Relaxed point defects in ZnInTeAs (Pmn21)

Each is one defect in a periodic cell, named by the atoms that it adds and removes. Nearby atoms may have rearranged, and its site needn't be the most stable one. Unless it was free, the lattice is the bulk crystal's, which may come from another functional.

One Te vacancy (As12In12Te11Zn12, charge +2), relaxed in r2SCAN+rVV10:
47
Lattice="0 8.6028 -6.0858 0 8.6028 6.0858 12.8941 0 0" pbc="T T T"
Te 2.178 9.619 -4.465
Te 6.445 9.625 -4.469
Te 10.713 9.62 -4.462
Zn 2.15 7.431 -2.954
Zn 6.449 7.447 -2.969
Zn 10.751 7.431 -2.954
In 2.207 11.944 -2.765
In 6.44 11.947 -2.835
In 10.679 11.943 -2.759
Te 0.003 7.588 -1.455
As 12.893 3.198 -1.367
Te 4.298 7.57 -1.439
Te 8.601 7.567 -1.441
As 12.892 11.735 -1.363
As 4.345 3.152 -1.306
As 8.549 3.154 -1.307
As 4.333 11.721 -1.299
As 8.548 11.721 -1.299
Zn 12.891 9.748 0.031
Zn 4.319 1.192 0.072
Zn 8.569 1.195 0.072
Zn 4.305 9.737 0.075
Zn 8.572 9.734 0.071
In -0.001 5.307 0.204
In 4.331 5.257 0.226
In 8.573 5.256 0.229
In 4.33 13.818 0.227
In 8.563 13.821 0.225
Zn 12.892 1.602 0.377
In 0.001 13.513 0.489
Te 6.441 9.616 1.622
Te 2.124 9.683 1.61
Te 10.758 9.681 1.604
As 2.144 5.393 1.7
As 10.755 5.394 1.709
As 6.449 5.47 1.741
As 2.187 14.07 1.724
As 6.446 14.077 1.727
As 10.706 14.071 1.722
Zn 2.578 7.438 2.794
Zn 10.312 7.441 2.797
Zn 6.444 7.442 3.132
In 6.446 11.953 3.237
In 2.214 11.977 3.329
In 10.679 11.975 3.324
Te 4.299 7.58 4.697
Te 8.59 7.582 4.697

One Te vacancy (As12In12Te11Zn12, charge -2), relaxed in r2SCAN+rVV10:
47
Lattice="0 8.6028 -6.0858 0 8.6028 6.0858 12.8941 0 0" pbc="T T T"
Te 1.982 9.52 -4.637
Te 6.439 9.675 -4.48
Te 10.786 9.679 -4.533
Zn 10.805 7.442 -3.08
Zn 2.186 7.426 -3.037
Zn 6.476 7.446 -2.98
In 2.082 11.755 -2.888
In 10.83 11.981 -2.799
In 6.408 11.934 -2.711
Te 0.026 7.554 -1.432
Te 4.31 7.581 -1.412
Te 8.657 7.576 -1.443
As 4.263 3.142 -1.308
As 12.844 3.072 -1.287
As 8.747 3.287 -1.317
As 4.214 11.694 -1.271
As 8.627 11.797 -1.317
As 0.037 11.776 -1.241
In 0.361 14.334 -0.373
Zn 8.615 1.245 0.048
Zn 8.596 9.797 0.048
Zn 4.226 1.14 0.106
Zn 0.03 9.759 0.116
Zn 4.186 9.732 0.194
In 4.27 5.248 0.274
In 12.849 5.219 0.29
In 4.306 13.818 0.309
In 8.692 13.927 0.254
In 8.712 5.335 0.385
As 11.024 14.202 1.435
Te 6.438 9.672 1.648
Te 10.717 9.683 1.618
As 2.106 14.012 1.702
As 6.508 14.039 1.741
As 2.119 5.398 1.796
As 6.445 5.427 1.757
Te 2.047 9.394 1.837
As 10.837 5.693 1.967
Zn 6.406 7.439 3.107
In 10.882 12.14 3.106
In 2.076 11.894 3.253
In 6.496 11.992 3.394
Zn 11.056 7.775 3.555
Zn 1.796 6.97 3.686
Te 4.275 7.519 4.695
Te 8.549 7.637 4.65
Zn 12.159 9.265 5.221

One Te vacancy (As12In12Te11Zn12, charge -1, atomic moments summing to 0.6 μB), relaxed in r2SCAN+rVV10:
47
Lattice="0 8.6028 -6.0858 0 8.6028 6.0858 12.8941 0 0" pbc="T T T"
Te 1.93 9.557 -4.657
Te 10.726 9.614 -4.512
Te 6.374 9.655 -4.479
Zn 2.133 7.453 -3.055
Zn 6.422 7.438 -2.977
Zn 10.72 7.432 -2.988
In 2.072 11.781 -2.824
In 10.816 11.945 -2.837
In 6.476 11.933 -2.743
As 4.248 3.169 -1.368
Te 4.263 7.575 -1.425
Te 8.585 7.577 -1.408
Te 12.883 7.558 -1.433
As 12.845 3.058 -1.28
As 4.266 11.727 -1.334
As 8.656 11.748 -1.292
As 8.674 3.234 -1.248
As 12.882 11.781 -1.237
In 12.742 14.287 -0.194
Zn 4.175 1.211 0.083
Zn 8.549 1.185 0.075
Zn 4.311 9.773 0.093
Zn 8.668 9.766 0.12
Zn 12.802 9.753 0.089
In 4.319 5.226 0.246
In 12.813 5.222 0.266
In 4.195 13.811 0.277
In 8.572 13.882 0.265
In 8.733 5.332 0.39
Te 2.117 9.646 1.633
As 1.954 14.105 1.595
As 2.132 5.34 1.727
Te 6.475 9.666 1.651
As 6.39 14.044 1.726
As 10.774 14.093 1.656
As 6.477 5.438 1.757
Te 10.774 9.523 1.769
As 10.86 5.668 1.989
Zn 2.559 7.389 2.85
Zn 6.546 7.441 3.114
In 10.788 11.986 3.21
In 2.037 12.046 3.253
In 6.491 11.995 3.364
Zn 11.353 7.554 3.85
Te 4.372 7.567 4.696
Te 8.69 7.59 4.676
Zn 12.432 9.267 5.512

One Te vacancy (As12In12Te11Zn12, charge -3, atomic moments summing to 0.5 μB), loosely relaxed in r2SCAN+rVV10:
47
Lattice="0 8.6028 -6.0858 0 8.6028 6.0858 12.8941 0 0" pbc="T T T"
Te 1.997 9.56 -4.636
Te 10.842 9.621 -4.592
Te 6.439 9.678 -4.46
Zn 2.164 7.427 -3.065
Zn 10.783 7.418 -3.084
Zn 6.455 7.437 -2.97
In 2.079 11.802 -2.879
In 10.853 11.898 -2.834
In 6.439 11.954 -2.704
Te 0.016 7.57 -1.428
Te 4.286 7.586 -1.414
Te 8.643 7.578 -1.436
As 12.865 3.03 -1.265
As 4.228 3.179 -1.313
As 8.695 3.249 -1.287
As 4.232 11.734 -1.286
As 8.659 11.784 -1.31
As 0.034 11.772 -1.237
In 0.155 14.439 -0.554
Zn 4.234 1.165 0.089
Zn 8.624 1.214 0.079
Zn 0.011 9.764 0.126
Zn 8.64 9.793 0.076
Zn 4.203 9.771 0.161
In 12.886 5.213 0.275
In 4.232 5.262 0.311
In 4.25 13.853 0.312
In 8.692 13.9 0.296
In 8.716 5.318 0.379
As 11 14.118 1.509
Te 6.449 9.669 1.643
As 1.994 14.063 1.609
As 6.45 5.437 1.75
Te 10.736 9.6 1.692
As 6.47 14.034 1.74
Te 2.089 9.476 1.794
As 2.107 5.492 1.859
As 10.848 5.624 1.951
Zn 6.434 7.438 3.118
In 2.039 11.979 3.221
In 10.847 12.076 3.184
In 6.464 11.99 3.397
Zn 1.774 7.228 3.7
Zn 11.106 7.567 3.666
Te 4.307 7.549 4.686
Te 8.566 7.609 4.675
Zn 12.465 9.122 5.103

One As vacancy (As11In12Te12Zn12, charge +3), relaxed in r2SCAN+rVV10:
47
Lattice="0 8.6028 -6.0858 0 8.6028 6.0858 12.8941 0 0" pbc="T T T"
Te 2.134 9.583 -4.491
Te 6.444 9.63 -4.47
Te 10.757 9.58 -4.487
In 2.622 11.968 -3.141
In 10.275 11.968 -3.141
Zn 6.449 7.429 -3.03
Zn 2.22 7.424 -2.935
Zn 10.673 7.421 -2.932
In 6.445 11.932 -2.807
Te 0.001 7.527 -1.485
Te 4.345 7.574 -1.447
Te 8.55 7.572 -1.443
As -0.001 3.126 -1.335
As 8.582 3.147 -1.305
As 4.311 3.154 -1.306
As 8.57 11.734 -1.252
As 4.322 11.734 -1.249
Zn 12.889 1.172 0.042
Zn 4.322 1.178 0.064
Zn 8.57 1.174 0.072
Zn 4.337 9.699 0.058
Zn 8.558 9.701 0.057
In 0.005 5.195 0.211
In 4.345 5.278 0.204
In 8.547 5.271 0.202
In 4.356 13.916 0.187
In 8.538 13.917 0.185
Zn 0.002 9.191 0.463
In -0.001 14.352 0.611
Te 6.447 9.64 1.61
Te 10.681 9.647 1.634
Te 2.215 9.651 1.636
As 6.447 5.446 1.746
As 2.145 5.539 1.681
As 10.752 5.531 1.675
As 6.448 14.032 1.727
As 2.256 14.037 1.753
As 10.637 14.035 1.756
Zn 6.456 7.448 3.074
Zn 10.682 7.451 3.148
Zn 2.225 7.459 3.155
In 6.447 11.937 3.282
In 10.728 11.947 3.33
In 2.163 11.951 3.331
Te 0.003 7.587 4.598
Te 4.344 7.609 4.649
Te 8.566 7.61 4.649

One As vacancy (As11In12Te12Zn12, charge -3), loosely relaxed in r2SCAN+rVV10:
47
Lattice="0 8.6028 -6.0858 0 8.6028 6.0858 12.8941 0 0" pbc="T T T"
Te 6.444 9.621 -4.468
Te 2.158 9.727 -4.396
Te 10.744 9.719 -4.401
Zn 2.119 7.411 -3.083
Zn 10.792 7.406 -3.087
Zn 6.464 7.43 -2.886
In 6.441 11.965 -2.791
In 1.751 11.857 -2.152
In 11.139 11.838 -2.144
Te 0.009 7.529 -1.443
Te 4.253 7.538 -1.405
Te 8.666 7.533 -1.393
As 0.001 3.18 -1.3
As 4.253 3.156 -1.319
As 8.642 3.15 -1.322
As 4.309 11.766 -1.327
As 8.578 11.765 -1.328
Zn 12.878 10.161 -0.788
In 0.006 13.648 -0.308
Zn 4.246 1.15 0.071
Zn 0.007 1.225 0.145
Zn 8.646 1.155 0.082
Zn 4.297 9.805 0.078
Zn 8.583 9.804 0.081
In 4.186 5.216 0.342
In 8.722 5.203 0.345
In -0.001 5.25 0.336
In 4.27 13.829 0.28
In 8.631 13.823 0.279
Te 2.018 9.694 1.434
Te 10.861 9.677 1.44
As 2.017 14.039 1.609
As 10.881 14.027 1.607
As 6.453 5.439 1.693
Te 6.438 9.619 1.662
As 6.455 14.085 1.748
As 2.087 5.283 1.941
As 10.814 5.273 1.959
Zn 2.064 7.483 2.98
Zn 10.814 7.481 2.991
Zn 6.447 7.397 3.148
In 10.786 11.942 3.204
In 2.11 11.954 3.206
In 6.446 11.974 3.323
Te 4.249 7.568 4.625
Te 8.64 7.569 4.638
Te 12.891 7.739 4.631

One As vacancy (As11In12Te12Zn12, charge -1), relaxed in r2SCAN+rVV10:
47
Lattice="0 8.6028 -6.0858 0 8.6028 6.0858 12.8941 0 0" pbc="T T T"
Te 2.176 9.569 -4.489
Te 6.458 9.618 -4.473
Te 10.824 9.908 -4.242
Zn 2.048 7.26 -3.181
Zn 10.769 7.551 -2.993
Zn 6.373 7.432 -2.905
In 6.446 11.954 -2.823
In 10.961 12.391 -2.367
In 1.801 11.464 -2.299
Te 4.166 7.443 -1.42
Te 0.039 7.529 -1.444
Te 8.591 7.596 -1.433
As 4.25 3.151 -1.33
As 8.621 3.152 -1.325
As 12.887 3.163 -1.31
As 4.312 11.667 -1.339
As 8.587 11.837 -1.307
Zn 0.449 9.969 -0.385
In 12.537 13.679 -0.166
Zn 4.306 1.139 0.025
Zn 8.686 9.832 0.049
Zn 12.873 1.214 0.143
Zn 4.397 9.704 0.057
Zn 8.698 1.223 0.164
In 8.603 5.26 0.243
In 4.223 13.759 0.219
In 0.048 5.229 0.321
In 8.528 13.918 0.283
In 4.173 5.154 0.394
Te 11.02 9.84 1.339
As 1.902 13.875 1.464
Te 2.228 9.539 1.592
Te 6.54 9.609 1.627
As 6.437 5.471 1.727
As 10.749 5.552 1.74
As 6.355 14.077 1.742
As 10.707 14.146 1.726
As 2.053 5.119 2.022
Zn 10.848 7.656 2.941
Zn 2.118 7.298 3.091
Zn 6.509 7.436 3.174
In 2.103 11.905 3.209
In 10.767 12.004 3.238
In 6.434 11.953 3.294
Te 4.301 7.524 4.646
Te 12.877 7.671 4.641
Te 8.715 7.663 4.652

One As vacancy (As11In12Te12Zn12, charge -2, atomic moments summing to 0.6 μB), relaxed in r2SCAN+rVV10:
47
Lattice="0 8.6028 -6.0858 0 8.6028 6.0858 12.8941 0 0" pbc="T T T"
Te 2.146 9.633 -4.452
Te 6.426 9.627 -4.47
Te 10.747 9.792 -4.365
Zn 2.118 7.346 -3.095
Zn 10.766 7.498 -3.029
Zn 6.398 7.432 -2.912
In 6.437 11.96 -2.777
In 11.11 12.155 -2.397
In 1.676 11.581 -2.227
Te 0.028 7.545 -1.446
Te 4.214 7.482 -1.375
Te 8.605 7.597 -1.43
As 4.255 11.72 -1.352
As 8.629 11.83 -1.358
As 4.261 3.151 -1.312
As 8.619 3.152 -1.328
As 12.883 3.166 -1.301
Zn 0.383 9.993 -0.401
In 12.751 13.599 -0.192
Zn 4.265 1.134 0.045
Zn 8.659 9.86 0.034
Zn 8.635 1.172 0.102
Zn 12.864 1.192 0.125
Zn 4.372 9.771 0.061
In 12.887 5.246 0.316
In 8.614 5.259 0.252
In 4.253 13.778 0.257
In 8.608 13.884 0.262
In 4.148 5.155 0.408
Te 10.981 9.814 1.356
Te 2.197 9.582 1.591
Te 6.518 9.63 1.627
As 1.999 13.974 1.583
As 6.423 5.446 1.716
As 6.424 14.085 1.725
As 10.809 14.112 1.669
As 10.726 5.47 1.783
As 2.013 5.166 2.016
Zn 10.839 7.599 2.93
Zn 2.085 7.342 3.105
Zn 6.473 7.423 3.136
In 2.115 11.945 3.24
In 10.77 12.006 3.226
In 6.44 11.975 3.299
Te 4.287 7.53 4.644
Te 8.673 7.627 4.607
Te 12.854 7.669 4.642

One As vacancy (As11In12Te12Zn12, charge -4, atomic moments summing to 0.5 μB), relaxed in r2SCAN+rVV10:
47
Lattice="0 8.6028 -6.0858 0 8.6028 6.0858 12.8941 0 0" pbc="T T T"
Te 6.451 9.653 -4.481
Te 10.728 9.689 -4.459
Te 2.162 9.686 -4.448
Zn 2.119 7.435 -3.038
Zn 6.464 7.443 -2.958
Zn 10.785 7.442 -3.043
In 6.444 11.965 -2.693
In 1.581 11.844 -2.278
In 11.307 11.834 -2.281
Te 0.005 7.636 -1.414
Te 4.287 7.583 -1.423
Te 8.628 7.588 -1.409
As 4.194 11.769 -1.384
As 8.696 11.784 -1.384
As 0.002 3.171 -1.295
As 4.276 3.151 -1.304
As 8.621 3.168 -1.316
Zn 12.875 10.294 -0.547
In 0.012 13.444 -0.152
Zn 8.631 1.143 0.042
Zn 4.261 1.127 0.058
Zn 0.001 1.164 0.086
Zn 4.271 9.844 0.075
Zn 8.611 9.859 0.076
In 0.001 5.302 0.275
In 4.206 5.25 0.315
In 8.7 5.25 0.321
In 4.243 13.798 0.272
In 8.659 13.806 0.274
Te 2.051 9.66 1.519
Te 10.831 9.661 1.523
Te 6.441 9.634 1.636
As 6.451 5.409 1.706
As 2.044 14.052 1.678
As 6.452 14.067 1.715
As 10.863 14.059 1.668
As 2.098 5.294 1.869
As 10.805 5.297 1.88
Zn 2.063 7.435 3.017
Zn 10.82 7.441 3.024
Zn 6.442 7.387 3.113
In 2.128 11.95 3.238
In 10.774 11.96 3.232
In 6.444 11.977 3.313
Te 4.265 7.543 4.624
Te 8.621 7.546 4.624
Te 12.89 7.61 4.672

One Zn vacancy (As12In12Te12Zn11, charge -2), relaxed in r2SCAN+rVV10:
47
Lattice="0 8.6028 -6.0858 0 8.6028 6.0858 12.8941 0 0" pbc="T T T"
Te 2.03 9.643 -4.553
Te 10.868 9.652 -4.557
Te 6.446 9.646 -4.486
Zn 6.451 7.449 -2.981
Zn 2.158 7.526 -3.028
Zn 10.751 7.531 -3.036
In 2.141 11.868 -2.857
In 10.751 11.874 -2.855
In 6.448 11.949 -2.786
Te 0.005 7.567 -1.436
Te 4.3 7.579 -1.431
Te 8.606 7.581 -1.437
As 4.264 3.144 -1.323
As 8.627 3.148 -1.321
As -0.001 11.767 -1.32
As 4.283 11.767 -1.316
As 8.611 11.769 -1.314
As 12.889 2.904 -1.182
Zn 4.225 1.176 0.126
Zn 8.668 1.181 0.13
Zn 4.285 9.781 0.068
Zn 8.608 9.78 0.067
Zn 12.892 9.774 0.057
In 0.002 5.154 0.15
In 0.005 13.941 0.152
In 4.272 5.243 0.253
In 8.628 5.248 0.252
In 4.269 13.866 0.259
In 8.628 13.87 0.259
Te 2.148 9.635 1.622
Te 6.447 9.639 1.621
Te 10.745 9.642 1.623
As 2.116 5.435 1.726
As 6.45 5.448 1.721
As 10.782 5.44 1.727
As 2.121 14.073 1.739
As 6.449 14.052 1.727
As 10.779 14.075 1.734
Zn 2.057 7.409 3.135
Zn 6.452 7.426 3.128
Zn 10.845 7.413 3.136
In 2.026 11.977 3.332
In 6.446 11.96 3.323
In 10.861 11.983 3.331
Te 4.283 7.577 4.651
Te 8.619 7.583 4.654
Te 0.005 7.713 4.727

One Zn vacancy (As12In12Te12Zn11, charge -1, atomic moments summing to 0.5 μB), relaxed in r2SCAN+rVV10:
47
Lattice="0 8.6028 -6.0858 0 8.6028 6.0858 12.8941 0 0" pbc="T T T"
Te 2.011 9.66 -4.599
Te 10.887 9.682 -4.609
Te 6.453 9.641 -4.479
Zn 10.762 7.544 -3.063
Zn 2.148 7.531 -3.041
Zn 6.455 7.453 -2.975
In 2.153 11.856 -2.849
In 10.744 11.87 -2.844
In 6.448 11.952 -2.788
Te 0.002 7.576 -1.454
Te 4.296 7.585 -1.443
Te 8.62 7.592 -1.45
As 4.312 3.133 -1.292
As 8.573 3.138 -1.299
As 12.891 3.129 -1.298
As 0.002 11.752 -1.328
As 4.288 11.771 -1.309
As 8.605 11.768 -1.307
Zn 4.244 1.154 0.133
Zn 8.654 1.159 0.127
Zn 4.292 9.779 0.061
Zn 8.595 9.78 0.07
Zn 12.891 9.775 0.061
In 4.287 5.263 0.242
In 8.611 5.268 0.236
In 0.007 13.913 0.155
In 0.004 5.254 0.258
In 4.279 13.859 0.269
In 8.62 13.864 0.264
Te 2.148 9.591 1.616
Te 6.441 9.615 1.625
Te 10.74 9.599 1.62
As 10.739 5.438 1.747
As 6.45 5.456 1.723
As 6.449 14.059 1.734
As 10.787 14.069 1.749
As 2.158 5.433 1.752
As 2.11 14.064 1.758
Zn 2.05 7.392 3.168
Zn 6.449 7.413 3.15
Zn 10.85 7.395 3.167
In 2.176 11.91 3.29
In 6.442 11.948 3.286
In 10.721 11.921 3.29
Te 4.274 7.568 4.666
Te 8.622 7.574 4.661
Te -0.001 7.711 4.758

One In vacancy (As12In11Te12Zn12, charge -3), relaxed in r2SCAN+rVV10:
47
Lattice="0 8.6028 -6.0858 0 8.6028 6.0858 12.8941 0 0" pbc="T T T"
Te 2.117 9.636 -4.47
Te 6.445 9.621 -4.471
Te 10.777 9.643 -4.472
Zn 6.446 7.419 -2.943
Zn 2.037 7.451 -2.946
Zn 10.85 7.46 -2.948
In 2.109 12.067 -2.874
In 10.782 12.074 -2.879
In 6.443 11.969 -2.786
Te 4.277 7.554 -1.426
Te 8.614 7.558 -1.424
As 4.261 3.181 -1.303
As 8.631 3.184 -1.306
Te 12.89 7.407 -1.333
As 12.89 11.741 -1.308
As 4.261 11.763 -1.334
As 8.629 11.768 -1.338
As 0.002 3.497 -1.064
Zn 0 1.306 -0.074
Zn 12.885 9.667 -0.045
Zn 4.258 1.18 0.065
Zn 8.632 1.186 0.067
Zn 4.255 9.77 0.058
Zn 8.631 9.776 0.056
In -0.001 13.868 0.235
In 4.27 13.851 0.257
In 8.625 13.852 0.258
In 4.147 5.25 0.369
In 8.748 5.25 0.367
As 1.805 5.406 1.516
As 11.09 5.414 1.511
Te 2.121 9.622 1.618
Te 10.761 9.621 1.623
Te 6.443 9.652 1.608
As 6.448 5.442 1.693
As 6.447 14.038 1.73
As 2.139 14.032 1.762
As 10.755 14.039 1.762
Zn 2.127 7.275 3.006
Zn 10.767 7.275 3.008
Zn 6.453 7.412 3.104
In 6.444 11.956 3.35
In 2 11.913 3.372
In 10.896 11.918 3.373
Te -0.001 7.597 4.648
Te 4.277 7.564 4.635
Te 8.622 7.568 4.64

One In vacancy (As12In11Te12Zn12, charge -2, atomic moments summing to 0.6 μB), relaxed in r2SCAN+rVV10:
47
Lattice="0 8.6028 -6.0858 0 8.6028 6.0858 12.8941 0 0" pbc="T T T"
Te 2.14 9.59 -4.476
Te 6.443 9.614 -4.489
Te 10.766 9.619 -4.451
Zn 6.463 7.43 -2.952
Zn 2.036 7.439 -2.909
Zn 10.855 7.45 -2.905
In 2.075 11.973 -2.877
In 10.753 12.071 -2.892
In 6.439 11.954 -2.794
Te 4.293 7.566 -1.432
Te 8.618 7.573 -1.408
As 4.293 3.146 -1.327
As 8.629 3.183 -1.289
Te 0.013 7.409 -1.28
As 4.25 11.772 -1.35
As 8.62 11.764 -1.335
As 12.862 11.755 -1.317
As 0.041 3.438 -1.043
Zn 4.267 1.145 0.034
Zn 0.002 1.261 -0.015
Zn 12.861 9.695 -0.041
Zn 8.636 1.167 0.06
Zn 4.259 9.779 0.05
Zn 8.642 9.788 0.078
In 0.008 13.865 0.241
In 4.231 5.237 0.274
In 4.27 13.85 0.257
In 8.626 13.85 0.256
In 8.715 5.263 0.353
As 11.048 5.418 1.505
As 1.952 5.391 1.551
Te 2.111 9.663 1.602
Te 6.441 9.663 1.597
As 6.444 5.445 1.713
Te 10.773 9.664 1.662
As 6.452 14.048 1.726
As 2.143 14.047 1.764
As 10.765 14.061 1.766
Zn 10.727 7.289 2.996
Zn 2.045 7.369 2.986
Zn 6.429 7.434 3.096
In 6.469 11.956 3.323
In 2.04 11.939 3.371
In 10.873 11.98 3.402
Te 4.231 7.529 4.589
Te 8.596 7.559 4.634
Te 12.86 7.592 4.645

One interstitial Te atom (As12In12Te13Zn12, charge -2), loosely relaxed in r2SCAN+rVV10:
49
Lattice="0 8.6028 -6.0858 0 8.6028 6.0858 12.8941 0 0" pbc="T T T"
Te 2.179 9.587 -4.453
Te 6.416 9.578 -4.4
Te 10.745 9.688 -4.44
Zn 2.113 7.321 -3.079
Zn 6.454 7.259 -3.076
Zn 10.729 7.416 -3.093
In 2.025 12.013 -2.942
In 6.49 11.909 -2.718
In 10.58 12.2 -2.657
Te 4.257 7.374 -1.595
Te 12.887 7.595 -1.554
Te 8.597 7.488 -1.543
As 4.165 11.777 -1.49
As 0.122 2.969 -1.413
As 12.835 11.709 -1.383
As 4.324 3.035 -1.323
As 8.538 11.382 -1.17
As 8.64 3.522 -1.064
Zn 4.017 9.675 -0.369
In 0.205 5.185 -0.079
Zn 12.77 9.756 0.048
Zn 4.318 1.079 0.069
Zn 0.013 1.145 0.159
Zn 8.58 1.465 0.238
In 4.481 5.146 0.222
Zn 8.39 9.436 0.156
In 12.866 13.75 0.217
In 4.335 13.7 0.259
In 8.863 5.521 0.467
In 8.617 13.464 0.456
Te 6.015 9.532 1.215
Te 2.089 9.528 1.48
As 11.188 5.441 1.6
As 2.228 5.463 1.564
Te 10.672 9.598 1.612
As 2.139 13.928 1.674
As 6.56 5.444 1.786
As 6.432 13.755 1.823
As 10.801 13.913 1.81
Zn 11.087 7.41 3.027
Zn 6.163 7.513 2.971
Zn 2.151 7.371 3.064
In 2.251 11.802 3.186
In 6.577 11.522 3.404
In 10.717 11.882 3.464
Te 7.896 9.05 4.08
Te 9.154 6.157 4.196
Te 4.214 7.458 4.709
Te 0.119 7.556 4.74

One interstitial Te atom (As12In12Te13Zn12, charge -1, atomic moments summing to 0.6 μB), loosely relaxed in r2SCAN+rVV10:
49
Lattice="0 8.6028 -6.0858 0 8.6028 6.0858 12.8941 0 0" pbc="T T T"
Te 2.163 9.589 -4.454
Te 10.757 9.606 -4.469
Te 6.384 9.622 -4.382
Zn 2.126 7.348 -3.05
Zn 6.428 7.327 -3.04
Zn 10.755 7.387 -3.022
In 2.056 11.99 -2.91
In 10.665 12.002 -2.767
In 6.478 11.951 -2.715
Te 4.263 7.425 -1.536
Te 0.006 7.549 -1.508
Te 8.589 7.508 -1.529
As 0.114 2.963 -1.42
As 12.861 11.696 -1.363
As 4.189 11.782 -1.445
As 4.329 3.038 -1.337
As 8.587 11.483 -1.216
As 8.631 3.403 -1.128
Zn 4.076 9.715 -0.262
In 0.161 5.133 -0.02
Zn 12.812 9.726 0.034
Zn 0.026 1.117 0.111
Zn 4.297 1.092 0.069
Zn 8.503 9.518 0.112
In 4.41 5.145 0.212
In 12.875 13.752 0.227
Zn 8.551 1.412 0.29
In 4.313 13.747 0.252
In 8.726 5.455 0.391
In 8.632 13.53 0.468
Te 6.148 9.637 1.267
Te 2.112 9.535 1.505
As 2.191 5.442 1.596
As 11.05 5.354 1.572
Te 10.72 9.56 1.608
As 2.14 13.955 1.694
As 6.484 5.462 1.769
As 6.427 13.866 1.791
As 10.811 13.922 1.821
Zn 6.143 7.555 2.945
Zn 11.084 7.324 2.978
Zn 2.144 7.372 3.061
In 2.244 11.818 3.187
In 6.547 11.669 3.341
In 10.738 11.847 3.411
Te 8.017 8.915 4.138
Te 9.038 6.212 4.177
Te 0.092 7.522 4.71
Te 4.211 7.486 4.692

One interstitial As atom (As13In12Te12Zn12, charge +1), relaxed in r2SCAN+rVV10:
49
Lattice="0 8.6028 -6.0858 0 8.6028 6.0858 12.8941 0 0" pbc="T T T"
Zn 0.121 9.665 -5.007
Te 6.452 9.633 -4.545
Te 10.61 9.616 -4.295
Te 2.497 9.66 -3.993
Zn 6.47 7.484 -2.997
Zn 10.717 7.376 -2.867
Zn 2.225 7.323 -2.799
In 6.453 11.916 -2.83
In 10.708 12.009 -2.723
In 2.214 12.131 -2.646
As 12.889 3.265 -1.697
As 4.255 3.111 -1.389
As 8.571 3.104 -1.359
Te 0.011 7.498 -1.4
Te 4.4 7.513 -1.368
Te 8.566 7.54 -1.402
As 0 11.813 -1.295
As 4.374 11.809 -1.253
As 8.561 11.76 -1.295
Zn 4.196 1.139 0.025
Zn 8.607 1.121 0.005
Zn 0.038 9.768 0.008
Zn 4.328 9.762 0.018
Zn 8.577 9.755 0.026
In 0.012 5.116 0.226
In 4.394 5.161 0.2
In 8.565 5.191 0.195
In 4.425 13.949 0.201
In 8.561 13.884 0.209
In 12.887 13.909 0.279
Te 2.181 9.642 1.516
Te 10.741 9.625 1.499
As 2.208 5.366 1.609
As 10.726 5.367 1.647
Te 6.456 9.634 1.571
As 2.228 14.23 1.587
As 6.476 5.417 1.732
As 10.707 14.116 1.69
As 6.483 14.082 1.766
Zn 2.192 7.384 2.903
Zn 10.57 7.419 2.893
Zn 6.422 7.451 3.04
In 2.252 12.083 3.03
In 10.592 11.933 3.114
In 6.419 11.917 3.243
Te 12.808 7.412 4.311
Te 4.269 7.587 4.559
Te 8.572 7.564 4.583
As 0.995 9.716 5.012

One interstitial As atom (As13In12Te12Zn12, charge +3), loosely relaxed in r2SCAN+rVV10:
49
Lattice="0 8.6028 -6.0858 0 8.6028 6.0858 12.8941 0 0" pbc="T T T"
Te 2.105 9.658 -4.48
Te 6.488 9.556 -4.412
Te 10.587 9.566 -4.379
Zn 2.111 7.428 -2.938
Zn 6.406 7.352 -2.934
Zn 10.708 7.355 -2.908
In 6.411 11.89 -2.776
In 10.676 11.916 -2.761
In 2.1 11.986 -2.744
As 0.029 3.104 -1.369
Te 4.238 7.547 -1.425
Te 8.55 7.476 -1.422
Te 12.884 7.533 -1.416
As 4.175 3.075 -1.338
As 8.546 3.06 -1.295
As 4.247 11.665 -1.313
As 8.543 11.714 -1.29
As 12.847 11.68 -1.311
Zn 8.547 1.05 0.017
Zn 8.552 9.691 -0.008
Zn 4.303 9.715 0.107
Zn 12.824 9.718 0.097
Zn 4.434 1.058 0.163
Zn 12.635 1.105 0.218
In 8.569 5.176 0.237
In 4.338 13.797 0.178
In 12.768 13.79 0.211
In 0 5.233 0.283
In 4.257 5.226 0.252
In 8.543 13.778 0.296
As 2.111 14.284 1.492
Te 6.448 9.54 1.579
Te 10.67 9.535 1.566
As 6.415 5.346 1.706
As 2.133 5.417 1.732
As 10.725 5.362 1.713
Te 2.103 9.674 1.676
As 6.38 13.981 1.776
As 10.706 13.997 1.776
Zn 6.48 7.355 3.038
Zn 10.643 7.377 3.049
In 2.148 12.293 3.043
Zn 2.119 7.351 3.115
In 6.438 11.811 3.228
In 10.636 11.804 3.204
Te 4.322 7.539 4.608
Te 12.794 7.57 4.635
Te 8.566 7.46 4.657
As 2.004 9.929 4.722

One interstitial As atom (As13In12Te12Zn12, charge -1), loosely relaxed in r2SCAN+rVV10:
49
Lattice="0 8.6028 -6.0858 0 8.6028 6.0858 12.8941 0 0" pbc="T T T"
Te 2.065 9.604 -4.465
Te 10.68 9.615 -4.463
Te 6.366 9.605 -4.44
Zn 2.129 7.349 -3.061
Zn 6.451 7.375 -3.012
Zn 10.706 7.381 -3.023
In 2.136 11.996 -2.896
In 6.419 11.984 -2.867
In 10.703 11.993 -2.861
Te 0.003 7.455 -1.53
Te 4.281 7.517 -1.52
Te 8.576 7.548 -1.456
As 0.001 11.785 -1.44
As 4.278 11.758 -1.4
As 8.557 11.753 -1.381
As 4.178 3.114 -1.262
As 12.741 3.143 -1.285
As 8.436 3.208 -1.127
Zn 0.358 9.719 -0.314
Zn 4.425 9.739 -0.119
Zn 12.822 1.12 0.043
Zn 8.609 9.777 -0.034
Zn 4.221 1.137 0.112
Zn 8.505 1.135 0.108
In 4.242 5.263 0.221
In 12.838 5.225 0.282
In 8.503 5.331 0.345
In 12.857 13.748 0.295
In 4.275 13.778 0.25
In 8.524 13.756 0.298
Te 2.441 9.592 1.54
Te 6.357 9.62 1.606
As 2.113 5.526 1.708
As 2.132 13.926 1.73
As 10.684 13.953 1.747
As 6.335 5.542 1.765
As 10.689 5.561 1.753
As 6.39 13.945 1.777
Te 12.15 9.654 1.935
As 9.546 9.665 2.137
Zn 2.049 7.476 3.148
Zn 10.556 7.571 3.11
Zn 6.343 7.488 3.203
In 2.024 11.836 3.304
In 10.49 11.879 3.325
In 6.346 11.868 3.369
Te 4.195 7.54 4.726
Te 12.794 7.46 4.736
Te 8.457 7.482 4.803
